Relaxed structures from a DFT study of interstitial H near the interface of amorphous Al2O3 on amorphous In3GaZn2O8

They can include metastable forms and reference structures, such as a clean host or a free molecule. Learned potentials proposed many of the starting structures, and made any amorphous part.

A periodic cell (Al52Ga10HIn30O158Zn20, charge -1), relaxed in r2SCAN:
271
Lattice="11 0 0 0 11 0 0 0 26.1985" pbc="T T T"
O 7.552 9.492 0.235
O 0.35 10.077 0.196
In 8.209 3.548 0.444
O 5.515 7.17 0.593
In 2.556 3.74 0.667
Zn 3.631 0.338 0.801
Zn 7.009 0.273 0.84
O 9.229 5.209 0.99
O 5.978 3.202 1.149
Ga 5.717 5.285 1.056
In 3.446 7.46 1.119
In 9.399 9.104 1.101
O 1.298 7.738 1.157
O 3.846 5.224 1.42
In 0.104 6.013 1.463
O 9.165 2.248 1.712
Zn 0.036 2.409 1.653
O 3.273 9.668 1.739
O 3.288 2.038 1.914
Zn 1.337 9.728 1.973
O 1.026 3.976 2.275
O 5.856 0.129 2.396
O 9.448 7.491 2.419
O 8.849 10.542 2.549
O 0.856 0.779 2.567
O 6.531 5.64 2.737
Zn 8.463 5.735 2.724
In 5.33 2.125 2.801
O 3.914 7.253 3.173
Zn 4.122 5.196 3.439
Ga 10.312 0.078 3.536
Ga 2.339 1.529 3.478
Zn 8.864 2.73 3.551
O 0.569 6.499 3.625
O 0.236 9.43 3.638
In 4.267 9.44 3.594
O 7.157 1.966 3.945
O 9.437 4.511 4.013
Ga 10.195 7.724 4.139
In 7.249 10.695 4.141
O 4.71 3.529 4.203
O 6.161 8.907 4.16
O 3.562 0.371 4.273
In 0.641 4.419 4.34
Zn 2.306 7.113 4.335
O 10.049 1.513 4.605
In 6.418 6.882 4.591
O 2.645 5.278 4.838
O 1.773 2.57 4.887
O 8.546 7.12 5.024
O 2.95 8.717 5.236
Zn 1.176 9.482 5.389
O 8.858 10.153 5.539
In 6.304 2.88 5.634
O 6.841 4.993 5.696
O 10.86 8.08 5.916
O 6.329 0.47 5.977
Zn 4.293 0.501 6.066
In 8.951 4.99 6.077
In 3.138 3.891 6.221
O 0.099 4.819 6.333
O 5.164 6.942 6.296
In 9.136 1.032 6.463
Zn 1.19 1.549 6.5
O 4.513 2.373 6.631
O 8.132 2.944 6.749
In 8.884 8.408 6.853
O 1.248 10.627 6.889
Zn 0.382 6.545 7.106
In 3.873 8.252 7.153
Zn 5.853 5.479 7.339
O 10.629 1.889 7.515
O 2.115 2.8 7.735
O 9.355 6.426 7.678
O 4.295 10.308 7.661
O 1.792 7.736 7.891
O 7.167 8.757 8.002
In 6.424 10.757 7.997
O 4.165 4.704 8.113
Ga 0.939 9.444 8.236
O 8.342 0.553 8.389
In 3.974 2.545 8.728
In 7.759 2.743 8.846
O 10.181 9.143 8.826
O 5.911 1.664 8.934
O 6.835 4.803 8.939
In 0.358 2.963 9.073
Zn 8.65 5.575 9.273
O 4.362 8.024 9.289
O 9.448 3.815 9.709
Zn 2.317 7.464 9.825
In 6.576 8.125 9.904
O 1.829 9.642 9.865
In 3.959 10.112 9.883
O 3.242 1.095 10.121
In 4.886 5.184 10.082
In 9.232 0 10.187
O 10.8 1.324 10.425
O 1.884 3.553 10.377
Ga 10.184 8.002 10.355
O 6.074 10.161 10.359
O 8.526 7.155 10.467
Zn 1.422 0.4 10.649
O 0.556 6.824 10.566
O 4.674 3.233 10.754
O 7.93 1.637 10.894
Zn 5.969 1.68 10.95
O 3.226 6.253 11.104
O 6.024 6.499 11.227
Ga 3.068 2.568 11.573
O 9.862 9.439 11.571
In 1.459 5.15 11.688
In 9.215 2.933 11.82
O 3.775 9.532 12.047
Zn 7.88 6.404 12.209
In 4.463 7.497 12.312
O 2.078 1.083 12.427
O 10.882 3.885 12.403
O 7.966 4.521 12.624
Zn 5.682 10.332 12.584
O 5.271 1.206 12.714
O 6.244 8.507 12.811
O 2.866 3.895 12.86
O 9.954 1.393 13.313
Ga 10.012 8.891 13.341
Ga 0.751 1.55 13.603
O 0.812 8.553 13.603
In 2.472 9.977 13.553
O 0.914 5.747 13.75
O 8.797 7.487 13.672
O 3.309 7.469 14.039
Al 10.961 4.33 14.085
Ga 5.913 1.99 14.227
O 5.662 3.853 14.263
Al 7.496 4.209 14.288
Al 1.586 7.175 14.346
Zn 3.818 4.346 14.374
O 7.698 2.43 14.555
In 7.207 8.595 14.614
O 1.199 0.12 14.722
O 0.914 2.994 14.733
O 6.461 10.565 14.669
O 9.458 9.876 14.856
O 9.491 4.59 15.009
In 9.138 1.05 15.221
O 7.253 5.687 15.369
O 3.029 9.451 15.636
O 4.014 5.821 15.929
Al 8.953 6.012 15.934
Al 3.693 7.723 15.891
O 5.611 7.718 15.939
O 5.245 1.569 15.976
O 1.802 6.863 16.087
O 10.252 7.271 16.184
Al 6.182 0.085 16.312
O 3.018 3.553 16.267
H 0.214 7.028 16.343
Al 1.808 10.583 16.328
Al 5.744 5.868 16.386
Al 9.784 9.017 16.399
Al 1.198 2.672 16.468
O 8.089 8.46 16.637
O 10.384 2.092 16.681
Al 2.372 5.222 16.688
O 7.871 0.368 16.847
O 2.057 1.214 16.946
Al 4.535 2.88 16.974
O 0.287 9.789 17.011
O 0.658 4.331 17.074
O 5.713 4.205 17.231
Al 9.757 3.597 17.397
O 5.486 9.86 17.382
O 8.855 5.168 17.51
Al 6.535 8.292 17.493
O 8.017 2.891 17.837
O 3.778 7.824 17.835
O 6.582 6.444 17.964
Al 7.248 4.469 18.107
O 2.587 10.305 18.226
Al 7.912 1.245 18.378
O 2.527 5.372 18.44
Al 4.086 9.461 18.37
O 4.197 2.092 18.495
Al 0.832 9.682 18.734
Al 2.531 1.204 18.762
O 1.426 2.634 18.906
Al 2.692 7.015 18.977
Al 1.087 4.423 19.081
O 6.447 0.63 19.169
O 10.167 3.532 19.189
O 1.304 8.042 19.167
O 6.8 8.584 19.248
O 10.136 9.148 19.308
O 9.32 0.935 19.409
O 0.006 5.805 19.424
O 0.782 0.267 19.606
Al 10.873 1.911 19.59
Al 7.18 6.844 19.692
O 7.476 4.788 19.861
Al 10.631 7.482 19.918
Al 5.068 1.59 19.997
Al 9.408 5.081 19.955
O 8.893 6.855 20.035
O 4.506 9.402 20.147
Al 6.357 10.033 20.307
Al 9.463 10.406 20.304
O 3.339 0.928 20.431
O 3.411 6.834 20.565
O 1.791 4.394 20.925
O 5.901 6.432 20.87
O 5.917 2.871 20.982
O 7.947 10.256 21.085
O 0.395 1.958 21.331
Al 6.113 4.675 21.326
Al 4.808 7.807 21.327
O 5.549 0.405 21.393
Al 0.93 0.247 21.526
O 2.043 9.864 21.547
Al 3.767 10.521 21.509
O 9.823 4.679 21.629
O 0.129 7.466 21.626
Al 2.919 5.553 21.668
O 10.386 10.453 21.779
O 6.149 8.826 21.963
Al 1.342 3.16 22.111
O 4.334 4.607 22.193
Al 6.503 1.704 22.335
Al 1.668 8.209 22.409
Al 0.087 5.8 22.538
O 3.599 8.339 22.593
O 8.16 2.332 22.705
Al 7.518 9.619 22.676
O 7.157 4.899 22.827
O 1.866 6.363 22.828
O 2.737 2.466 23.01
Al 8.804 4.16 22.991
O 3.955 10.96 23.308
O 0.611 4.106 23.36
O 1.019 0.46 23.452
Al 4.123 3.444 23.521
O 8.933 8.929 23.486
Al 10.4 10.023 23.471
O 6.975 0.114 23.559
O 5.565 2.432 23.687
O 9.755 5.922 23.751
Al 2.644 0.921 23.913
O 0.707 8.841 23.866
O 4.954 6.46 24.02
Al 6.497 5.787 24.238
Al 4.097 7.927 24.225
Al 8.577 1.599 24.291
Al 9.185 7.404 24.435
Al 5.381 10.821 24.37
O 9.819 0.363 24.581
O 9.326 3.396 24.61
O 7.491 7.138 24.847
O 5.342 9.114 24.821
Al 0.052 3.872 25
O 3.977 3.41 25.297
O 2.768 8.052 25.347
Al 0.529 0.622 25.388
O 2.345 0.656 25.584
Al 5.659 2.603 25.596
O 6.54 4.621 25.564
Al 0.977 8.419 25.636
O 7.447 1.813 25.651
O 5.164 0.794 25.828
O 10.218 7.796 25.79
Al 6.503 8.24 25.849
O 0.431 2.346 25.873
O 1.008 4.976 25.982

A periodic cell (Al52Ga10HIn30O158Zn20, charge +1), relaxed in r2SCAN:
271
Lattice="11 0 0 0 11 0 0 0 26.1985" pbc="T T T"
O 7.54 9.482 0.249
O 0.338 10.073 0.208
In 8.238 3.527 0.412
In 2.556 3.747 0.649
O 5.535 7.165 0.622
Zn 6.942 0.25 0.808
Zn 3.611 0.337 0.779
O 9.223 5.191 1.017
Ga 5.729 5.278 1.055
In 3.462 7.454 1.108
In 9.393 9.108 1.086
O 5.982 3.203 1.157
O 1.312 7.736 1.163
O 3.853 5.218 1.425
In 0.092 6.03 1.431
Zn 0.05 2.424 1.629
O 9.182 2.238 1.712
O 3.277 9.673 1.741
O 3.302 2.037 1.915
Zn 1.341 9.717 1.957
O 1.04 3.979 2.276
O 5.854 0.112 2.427
O 9.448 7.494 2.418
O 0.869 0.789 2.558
O 8.857 10.52 2.574
Zn 8.457 5.733 2.725
In 5.339 2.123 2.793
O 6.524 5.636 2.766
O 3.936 7.258 3.172
Zn 4.123 5.184 3.425
Ga 10.333 0.094 3.502
Ga 2.348 1.535 3.465
Zn 8.874 2.728 3.536
O 0.574 6.509 3.627
O 0.249 9.439 3.638
In 4.286 9.452 3.571
O 7.166 1.966 3.942
O 9.44 4.504 4.021
Ga 10.199 7.735 4.126
In 7.266 10.692 4.138
O 4.707 3.518 4.214
O 6.154 8.918 4.216
O 3.55 0.367 4.283
In 0.648 4.433 4.323
Zn 2.317 7.117 4.299
O 10.049 1.497 4.607
In 6.414 6.884 4.585
O 2.659 5.286 4.842
O 1.774 2.572 4.876
O 8.545 7.121 5.021
O 2.959 8.714 5.226
Zn 1.19 9.486 5.371
In 6.319 2.877 5.625
O 8.839 10.146 5.571
O 6.848 4.991 5.698
O 10.856 8.093 5.91
O 6.346 0.481 5.979
Zn 4.313 0.504 6.051
In 8.959 4.993 6.066
In 3.151 3.861 6.18
O 0.108 4.824 6.322
O 5.171 6.933 6.299
In 9.141 1.029 6.458
Zn 1.179 1.558 6.48
O 4.533 2.373 6.633
O 8.137 2.942 6.75
In 8.885 8.398 6.842
O 1.246 10.636 6.869
Zn 0.396 6.553 7.069
In 3.885 8.259 7.124
Zn 5.85 5.458 7.329
O 10.626 1.908 7.504
O 4.304 10.306 7.636
O 2.127 2.796 7.713
O 9.365 6.424 7.667
O 1.804 7.745 7.861
O 7.171 8.739 7.987
In 6.436 10.75 7.989
O 4.171 4.706 8.116
Ga 0.951 9.449 8.209
O 8.357 0.537 8.382
In 3.982 2.552 8.719
In 7.771 2.741 8.84
O 10.196 9.151 8.8
O 5.93 1.674 8.915
O 6.843 4.804 8.931
In 0.375 2.959 9.066
Zn 8.662 5.569 9.259
O 4.364 8.031 9.258
O 9.454 3.809 9.688
Zn 2.32 7.467 9.794
O 1.846 9.64 9.835
In 6.573 8.133 9.884
In 3.974 10.108 9.864
O 3.274 1.087 10.1
In 4.893 5.168 10.082
In 9.272 0.02 10.159
Ga 10.186 8.011 10.325
O 6.089 10.172 10.256
O 10.847 1.308 10.386
O 1.905 3.559 10.35
O 8.52 7.176 10.42
O 0.552 6.829 10.52
Zn 1.466 0.398 10.639
O 4.69 3.221 10.738
Zn 5.977 1.619 10.921
O 7.951 1.626 10.868
O 3.23 6.263 11.069
O 6.018 6.523 11.176
O 9.848 9.463 11.518
Ga 3.086 2.578 11.572
In 1.468 5.154 11.665
In 9.194 2.939 11.831
O 3.776 9.552 12.027
Zn 7.895 6.424 12.17
In 4.455 7.505 12.29
O 2.091 1.103 12.407
O 10.879 3.893 12.355
O 7.936 4.541 12.551
O 5.278 1.225 12.693
Zn 5.626 10.344 12.732
O 2.887 3.922 12.832
O 6.229 8.518 12.768
O 9.956 1.391 13.274
Ga 10.002 8.939 13.308
O 0.798 8.561 13.539
In 2.463 9.967 13.542
Ga 0.751 1.554 13.584
O 8.786 7.537 13.58
O 0.91 5.76 13.694
Al 10.955 4.346 14.041
O 3.293 7.487 14
Ga 5.901 2.063 14.194
O 5.666 3.913 14.217
Al 7.516 4.255 14.243
Al 1.568 7.188 14.312
Zn 3.807 4.374 14.376
O 7.702 2.458 14.476
In 7.192 8.551 14.597
O 6.426 10.52 14.649
O 1.194 0.122 14.691
O 0.903 3.01 14.695
O 9.451 9.897 14.826
O 9.454 4.631 14.898
In 9.122 1.071 15.194
O 7.251 5.741 15.32
O 3.014 9.456 15.602
O 5.239 1.587 15.92
O 4.004 5.836 15.906
Al 8.953 6.001 15.916
Al 3.678 7.729 15.879
O 5.596 7.729 15.915
O 1.785 6.867 16.048
O 10.233 7.28 16.129
O 3.012 3.567 16.232
Al 6.157 0.089 16.281
H 0.194 7.038 16.303
Al 1.8 10.592 16.314
Al 1.182 2.685 16.438
Al 5.742 5.88 16.362
Al 9.771 9.029 16.373
O 10.365 2.108 16.636
O 8.075 8.481 16.608
Al 2.352 5.23 16.672
O 7.844 0.389 16.803
O 2.043 1.228 16.915
Al 4.528 2.888 16.947
O 0.645 4.335 17.049
O 0.277 9.793 16.984
O 5.718 4.21 17.184
Al 9.742 3.573 17.425
O 5.471 9.87 17.361
O 8.845 5.143 17.462
Al 6.527 8.304 17.479
O 8.005 2.882 17.84
O 3.764 7.833 17.813
O 6.582 6.45 17.938
Al 7.238 4.465 18.094
O 2.578 10.312 18.189
Al 7.901 1.231 18.362
O 2.516 5.378 18.42
Al 4.077 9.468 18.361
O 4.197 2.093 18.462
Al 2.525 1.21 18.737
Al 0.82 9.68 18.713
O 1.413 2.632 18.888
Al 2.689 7.017 18.966
Al 1.089 4.423 19.082
O 6.44 0.622 19.157
O 10.157 3.525 19.196
O 1.3 8.043 19.153
O 6.792 8.587 19.233
O 10.127 9.141 19.285
O 9.319 0.921 19.381
O 10.998 5.798 19.418
O 0.781 0.259 19.596
Al 10.87 1.902 19.591
Al 7.177 6.846 19.678
O 7.471 4.795 19.843
Al 10.628 7.48 19.91
Al 5.065 1.595 19.974
Al 9.402 5.08 19.968
O 8.889 6.854 20.026
O 4.5 9.406 20.137
Al 6.354 10.034 20.301
Al 9.458 10.396 20.289
O 3.343 0.93 20.4
O 3.408 6.832 20.551
O 1.799 4.386 20.911
O 5.9 6.438 20.863
O 5.905 2.881 20.966
O 7.945 10.253 21.078
O 0.398 1.948 21.325
Al 6.105 4.683 21.322
Al 4.801 7.812 21.312
O 5.548 0.414 21.388
Al 0.924 0.235 21.514
Al 3.77 10.536 21.493
O 9.815 4.676 21.637
O 0.129 7.463 21.619
O 2.053 9.867 21.551
Al 2.917 5.553 21.66
O 10.384 10.438 21.765
O 6.139 8.835 21.96
Al 1.35 3.152 22.099
O 4.334 4.614 22.2
Al 6.488 1.72 22.313
Al 1.67 8.2 22.402
Al 0.087 5.796 22.538
O 3.598 8.313 22.591
O 8.15 2.321 22.695
Al 7.522 9.611 22.667
O 7.155 4.889 22.825
O 1.863 6.356 22.823
O 2.739 2.452 23.005
Al 8.794 4.13 22.985
O 0.62 4.096 23.348
O 3.957 10.952 23.302
O 1.004 0.448 23.452
Al 4.118 3.44 23.517
O 8.934 8.918 23.486
Al 10.402 10.013 23.458
O 6.996 0.112 23.571
O 5.563 2.427 23.687
O 9.778 5.911 23.771
Al 2.635 0.904 23.9
O 0.706 8.83 23.869
O 4.958 6.447 24.072
Al 6.506 5.775 24.24
Al 4.098 7.918 24.22
Al 8.53 1.537 24.269
Al 9.195 7.395 24.434
Al 5.384 10.814 24.359
O 9.808 0.342 24.583
O 9.321 3.379 24.607
O 5.344 9.108 24.823
O 7.503 7.124 24.855
Al 0.048 3.869 24.978
O 3.978 3.404 25.3
Al 0.515 0.618 25.374
O 2.774 8.053 25.354
O 2.334 0.64 25.575
Al 5.663 2.607 25.593
O 6.554 4.609 25.573
Al 0.982 8.415 25.632
O 7.438 1.801 25.656
O 5.167 0.781 25.834
O 10.224 7.779 25.807
Al 6.504 8.224 25.84
O 0.441 2.346 25.866
O 0.999 4.97 25.98

A periodic cell (Al52Ga10HIn30O158Zn20, charge +1), relaxed in r2SCAN:
271
Lattice="11 0 0 0 11 0 0 0 26.1985" pbc="T T T"
O 7.54 9.473 0.246
O 0.335 10.065 0.198
In 8.243 3.517 0.397
In 2.557 3.758 0.638
O 5.542 7.156 0.608
Zn 6.931 0.237 0.807
Zn 3.591 0.349 0.765
O 9.219 5.187 1.005
Ga 5.735 5.271 1.046
In 3.47 7.458 1.097
In 9.394 9.105 1.089
O 5.981 3.195 1.156
O 1.319 7.728 1.152
O 3.858 5.221 1.417
In 0.091 6.024 1.415
Zn 0.055 2.432 1.617
O 9.188 2.244 1.712
O 3.277 9.683 1.73
O 3.304 2.047 1.904
Zn 1.341 9.712 1.947
O 1.037 3.996 2.262
O 5.865 0.117 2.437
O 9.451 7.489 2.418
O 0.873 0.799 2.556
O 8.866 10.522 2.578
Zn 8.46 5.729 2.715
In 5.339 2.127 2.805
O 6.525 5.642 2.762
O 3.956 7.275 3.157
Zn 4.148 5.203 3.416
Ga 10.341 0.104 3.507
Ga 2.356 1.541 3.456
Zn 8.888 2.739 3.535
In 4.309 9.474 3.55
O 0.588 6.522 3.622
O 0.255 9.446 3.625
O 7.174 1.982 3.944
O 9.454 4.518 4.019
Ga 10.208 7.741 4.125
O 4.721 3.538 4.223
O 6.168 8.941 4.224
In 7.287 10.71 4.151
O 3.594 0.401 4.267
In 0.664 4.452 4.319
Zn 2.336 7.136 4.285
O 10.049 1.506 4.615
In 6.433 6.904 4.579
O 2.674 5.304 4.827
O 1.789 2.588 4.863
O 8.556 7.141 5.029
O 2.987 8.734 5.208
Zn 1.21 9.488 5.351
In 6.356 2.891 5.641
O 8.861 10.165 5.585
O 6.868 5.004 5.693
O 10.872 8.11 5.901
Zn 4.353 0.514 6.042
O 6.402 0.516 6.01
In 3.196 3.87 6.144
In 8.978 5.026 6.061
O 0.124 4.84 6.327
O 5.199 6.961 6.297
In 9.144 1.047 6.479
Zn 1.21 1.574 6.472
O 4.563 2.38 6.631
O 8.175 2.978 6.78
O 1.29 10.655 6.832
In 8.899 8.43 6.862
Zn 0.425 6.581 7.055
In 3.918 8.298 7.117
Zn 5.883 5.489 7.324
O 10.663 1.869 7.526
O 4.331 10.341 7.628
O 2.15 2.845 7.692
O 9.395 6.455 7.662
O 1.826 7.785 7.851
O 7.194 8.776 8.029
In 6.454 10.794 8.035
O 4.207 4.722 8.094
Ga 0.961 9.493 8.185
O 8.377 0.589 8.429
In 4.01 2.571 8.707
O 10.209 9.18 8.765
In 7.81 2.804 8.882
O 6.876 4.843 8.933
O 5.965 1.746 8.952
In 0.399 3.022 9.01
Zn 8.676 5.638 9.252
O 4.379 8.081 9.256
O 9.524 3.904 9.724
Zn 2.352 7.551 9.784
O 1.824 9.705 9.82
In 6.577 8.204 9.946
In 3.96 10.161 9.871
O 3.25 1.134 10.044
In 4.899 5.204 10.05
In 9.273 0.145 10.23
O 6.077 10.245 10.242
Ga 10.193 8.081 10.3
O 10.85 1.438 10.443
O 1.83 3.658 10.362
O 8.54 7.229 10.427
O 0.583 6.936 10.554
Zn 1.468 0.461 10.656
O 4.644 3.276 10.754
O 8.001 1.778 10.912
Zn 6.009 1.712 10.961
O 3.243 6.304 11.028
O 6.04 6.518 11.172
O 9.898 9.537 11.514
Ga 3.023 2.69 11.568
In 1.474 5.273 11.643
In 9.373 3.074 11.844
O 3.704 9.517 11.996
Zn 7.894 6.37 12.13
In 4.479 7.476 12.305
O 2.095 1.247 12.353
O 10.846 4.381 12.588
O 7.954 4.518 12.593
O 5.264 1.26 12.682
O 6.214 8.595 12.678
O 2.803 4.062 12.825
Zn 5.494 10.374 12.756
O 10 1.496 13.278
Ga 9.903 8.929 13.272
O 8.675 7.556 13.496
Ga 0.814 1.377 13.617
O 0.589 8.2 13.641
In 2.407 9.433 13.599
O 3.335 7.519 14.009
Ga 5.834 2.061 14.214
O 5.613 3.916 14.222
Al 0.048 4.218 14.317
Al 7.475 4.21 14.261
Zn 3.76 4.464 14.353
O 7.639 2.427 14.499
In 7.119 8.54 14.559
O 1.206 10.838 14.552
O 6.334 10.482 14.651
O 0.898 2.769 14.788
O 1.23 5.437 14.797
O 9.409 9.917 14.786
Al 0.69 7.07 14.972
O 9.459 4.499 15.062
In 9.097 1.095 15.191
O 7.233 5.67 15.356
O 3.102 9.439 15.669
Al 3.711 7.718 15.829
O 5.195 1.57 15.931
O 3.906 5.828 15.889
O 10.165 7.244 15.87
O 5.599 7.671 15.893
Al 8.914 5.947 15.971
Al 1.804 10.5 16.244
Al 6.112 0.067 16.279
O 2.948 3.506 16.262
Al 9.721 8.973 16.296
Al 5.678 5.833 16.367
O 1.817 7.195 16.365
Al 2.201 5.163 16.518
Al 1.169 2.583 16.571
O 8.044 8.46 16.6
O 10.323 2.012 16.718
O 7.804 0.374 16.776
O 2.036 1.096 16.872
O 0.279 9.673 16.927
Al 4.463 2.86 16.957
O 0.541 4.26 17.078
O 5.651 4.186 17.204
H 1.441 7.638 17.157
Al 9.713 3.557 17.396
O 5.471 9.832 17.366
O 8.827 5.15 17.548
Al 6.505 8.264 17.477
O 7.965 2.871 17.814
O 6.554 6.411 17.938
O 3.871 7.758 17.851
Al 7.192 4.447 18.099
O 2.574 10.225 18.22
Al 7.878 1.21 18.335
O 2.457 5.329 18.307
Al 4.088 9.409 18.366
O 4.157 2.022 18.46
Al 2.504 1.108 18.724
Al 0.824 9.625 18.683
O 1.383 2.562 18.757
Al 2.752 6.916 18.935
Al 1.064 4.376 19.027
O 1.306 7.934 18.973
O 6.427 0.596 19.155
O 10.125 3.469 19.19
O 6.791 8.554 19.231
O 10.16 9.093 19.287
O 9.293 0.862 19.352
O 10.984 5.739 19.416
O 0.774 0.219 19.54
Al 10.838 1.849 19.529
Al 7.163 6.815 19.675
O 7.435 4.756 19.852
Al 9.377 5.031 19.936
Al 10.618 7.418 19.874
Al 5.038 1.553 19.971
O 8.878 6.815 20.006
O 4.503 9.366 20.145
Al 6.348 10.003 20.294
Al 9.444 10.346 20.27
O 3.307 0.883 20.411
O 3.395 6.782 20.544
O 1.816 4.32 20.855
O 5.887 6.409 20.861
O 5.875 2.845 20.961
O 7.938 10.214 21.072
O 0.413 1.911 21.256
Al 6.092 4.651 21.314
Al 4.798 7.778 21.313
O 5.532 0.377 21.384
Al 0.929 0.199 21.463
O 2.034 9.809 21.507
Al 3.756 10.482 21.491
O 9.787 4.656 21.62
Al 2.901 5.498 21.643
O 0.146 7.433 21.568
O 10.382 10.418 21.735
O 6.134 8.799 21.971
Al 1.345 3.11 22.061
O 4.324 4.585 22.198
Al 6.47 1.689 22.3
Al 1.663 8.159 22.386
Al 0.07 5.766 22.51
O 3.585 8.286 22.578
O 8.135 2.289 22.678
Al 7.519 9.582 22.667
O 7.143 4.858 22.817
O 1.848 6.309 22.798
O 2.73 2.426 22.991
Al 8.772 4.081 22.956
O 0.605 4.054 23.306
O 3.941 10.915 23.297
O 0.996 0.413 23.415
Al 10.416 10.005 23.432
Al 4.109 3.409 23.511
O 8.944 8.907 23.475
O 6.992 0.091 23.566
O 5.551 2.391 23.683
O 9.8 5.908 23.765
O 0.701 8.798 23.849
Al 2.619 0.877 23.878
O 4.963 6.439 24.056
Al 6.509 5.761 24.229
Al 4.102 7.907 24.21
Al 8.51 1.504 24.256
Al 9.207 7.386 24.427
Al 5.375 10.803 24.352
O 9.806 0.329 24.563
O 9.307 3.365 24.584
O 7.51 7.113 24.84
O 5.346 9.097 24.816
Al 0.04 3.858 24.946
O 3.977 3.393 25.293
O 2.775 8.045 25.341
Al 0.499 0.611 25.366
O 2.317 0.635 25.554
Al 5.659 2.594 25.592
O 6.553 4.597 25.565
Al 0.981 8.403 25.62
O 7.433 1.786 25.652
O 5.16 0.767 25.831
O 0.419 2.338 25.849
O 10.224 7.77 25.809
Al 6.513 8.213 25.827
O 0.993 4.957 25.952
